Relaxed crystal structures

Ca2Rh2As (Fdd2), relaxed in r2SCAN:
{"group": "Fdd2", "cell": {"a": 9.958, "b": 15.12, "c": 5.517}, "sites": [["Ca", "16b", 0.0806, 0.2032, 0], ["Rh", "16b", 0.0913, 0.1312, 0.4969], ["As", "8a", 0, 0, 0.3049]]}

Ca2Ir2Hg (Immm), relaxed in r2SCAN:
{"group": "Immm", "cell": {"a": 4.553, "b": 5.502, "c": 8.68}, "sites": [["Ca", "4j", 0.5, 0, 0.3001], ["Ir", "4h", 0, 0.2228, 0.5], ["Hg", "2a", 0, 0, 0]]}

Ca2Rh2Be (C2/c), relaxed in r2SCAN:
{"group": "C2/c", "cell": {"a": 9.975, "b": 5.584, "c": 6.897, "beta": 101.68}, "sites": [["Ca", "8f", 0.3531, 0.1283, 0.3581], ["Rh", "8f", 0.1264, 0.1263, 0.0108], ["Be", "4e", 0, 0.076, 0.25]]}

Ca2Pt2Hg (Immm), relaxed in r2SCAN:
{"group": "Immm", "cell": {"a": 4.489, "b": 5.884, "c": 8.426}, "sites": [["Ca", "4j", 0.5, 0, 0.2986], ["Pt", "4h", 0, 0.2234, 0.5], ["Hg", "2a", 0, 0, 0]]}

Ca2Pt2Zn (Immm), relaxed in r2SCAN:
{"group": "Immm", "cell": {"a": 4.23, "b": 5.68, "c": 8.679}, "sites": [["Ca", "4j", 0.5, 0, 0.3025], ["Pt", "4h", 0, 0.2413, 0.5], ["Zn", "2a", 0, 0, 0]]}

Ca2Ni2B (C2/c), relaxed in r2SCAN:
{"group": "C2/c", "cell": {"a": 9.349, "b": 5.482, "c": 6.687, "beta": 99.46}, "sites": [["Ca", "8f", 0.3456, 0.1123, 0.3451], ["Ni", "8f", 0.1065, 0.1114, 0.0087], ["B", "4e", 0, 0.0658, 0.25]]}

Ca2Pt2Hg (C2/c), relaxed in r2SCAN:
{"group": "C2/c", "cell": {"a": 10.056, "b": 5.573, "c": 8.294, "beta": 106.84}, "sites": [["Ca", "8f", 0.3511, 0.1507, 0.3511], ["Pt", "8f", 0.1369, 0.144, 0.0085], ["Hg", "4e", 0, 0.1742, 0.25]]}
